Relaxed crystal structures

YbTa2O6 (Pnma), relaxed in r2SCAN:
{"group": "Pnma", "cell": {"a": 11.133, "b": 7.519, "c": 5.291}, "sites": [["Yb", "4c", 0.4548, 0.25, 0.0441], ["Ta", "8d", 0.3593, 0.5053, 0.5423], ["O", "8d", 0.2895, 0.4379, 0.8797], ["O", "8d", 0.4758, 0.5433, 0.2673], ["O", "4c", 0.6198, 0.25, 0.3324], ["O", "4c", 0.3549, 0.25, 0.4464]]}

CdTa2O6 (Pnma), relaxed in r2SCAN:
{"group": "Pnma", "cell": {"a": 11.182, "b": 7.478, "c": 5.283}, "sites": [["Cd", "4c", 0.4634, 0.25, 0.0338], ["Ta", "8d", 0.3587, 0.5057, 0.5331], ["O", "8d", 0.286, 0.4366, 0.8647], ["O", "8d", 0.4783, 0.5451, 0.2684], ["O", "4c", 0.6206, 0.25, 0.3353], ["O", "4c", 0.3572, 0.25, 0.4343]]}

HgTa2O6 (Pnma), relaxed in r2SCAN:
{"group": "Pnma", "cell": {"a": 11.276, "b": 7.617, "c": 5.571}, "sites": [["Hg", "4c", 0.5475, 0.25, -0.0032], ["Ta", "8d", 0.3579, 0.4967, 0.5335], ["O", "8d", 0.2739, 0.4514, 0.8393], ["O", "8d", 0.4799, 0.5451, 0.2839], ["O", "4c", 0.6246, 0.25, 0.3459], ["O", "4c", 0.3543, 0.25, 0.4657]]}

EuTa2O6 (Pnma), relaxed in r2SCAN:
{"group": "Pnma", "cell": {"a": 11.095, "b": 7.63, "c": 5.518}, "sites": [["Eu", "4c", 0.4574, 0.25, 0.0431], ["Ta", "8d", 0.3583, 0.5038, 0.54], ["O", "8d", 0.2878, 0.4482, 0.8665], ["O", "8d", 0.4762, 0.5373, 0.2774], ["O", "4c", 0.6268, 0.25, 0.3572], ["O", "4c", 0.3542, 0.25, 0.4612]]}

Lu2MoO6 (P2/c), relaxed in r2SCAN:
{"group": "P2/c", "cell": {"a": 7.523, "b": 5.244, "c": 11.194, "beta": 104.8}, "sites": [["Mo", "4g", 0.282, 0.2536, 0.3889], ["Lu", "2e", 0, 0.7364, 0.25], ["Lu", "2f", 0.5, 0.6816, 0.25], ["Lu", "4g", 0.1993, 0.1863, 0.0792], ["O", "4g", 0.1496, 0.5241, 0.4302], ["O", "4g", 0.513, 0.3566, 0.3886], ["O", "4g", 0.2898, -0.0121, 0.27], ["O", "4g", 0.3681, 0.151, 0.5509], ["O", "4g", 0.0613, 0.0327, 0.3968], ["O", "4g", 0.215, 0.471, 0.2251]]}

Er2MoO6 (P2/c), relaxed in r2SCAN:
{"group": "P2/c", "cell": {"a": 7.541, "b": 5.273, "c": 11.26, "beta": 104.71}, "sites": [["Mo", "4g", 0.2824, 0.2512, 0.3892], ["Er", "2e", 0, 0.7346, 0.25], ["Er", "2f", 0.5, 0.6808, 0.25], ["Er", "4g", 0.1969, 0.1899, 0.0786], ["O", "4g", 0.1453, 0.5151, 0.4298], ["O", "4g", 0.5125, 0.3574, 0.3902], ["O", "4g", 0.2894, -0.0098, 0.2701], ["O", "4g", 0.3673, 0.1489, 0.5501], ["O", "4g", 0.0628, 0.0274, 0.3974], ["O", "4g", 0.2181, 0.4713, 0.2271]]}

Dy2MoO6 (P2/c), relaxed in r2SCAN:
{"group": "P2/c", "cell": {"a": 7.591, "b": 5.32, "c": 11.353, "beta": 104.48}, "sites": [["Mo", "4g", 0.2829, 0.2498, 0.3895], ["Dy", "2e", 0, 0.7334, 0.25], ["Dy", "2f", 0.5, 0.6812, 0.25], ["Dy", "4g", 0.1953, 0.1932, 0.0781], ["O", "4g", 0.1436, 0.5083, 0.4297], ["O", "4g", 0.5109, 0.3581, 0.3912], ["O", "4g", 0.2902, -0.0065, 0.2711], ["O", "4g", 0.3659, 0.1476, 0.5487], ["O", "4g", 0.0638, 0.0255, 0.3974], ["O", "4g", 0.2201, 0.4715, 0.2287]]}

Lu2MoO6 (P321), relaxed in r2SCAN:
{"group": "P321", "cell": {"a": 8.891, "c": 5.032}, "sites": [["Mo", "1a", 0, 0, 0], ["Mo", "2d", "1/3", "2/3", 0.4949], ["Lu", "3e", 0.3788, 0, 0], ["Lu", "3f", 0.7166, 0, 0.5], ["O", "6g", 0.1276, 0.9269, 0.7812], ["O", "6g", 0.4097, 0.5407, 0.7128], ["O", "6g", 0.2353, 0.7726, 0.2751]]}
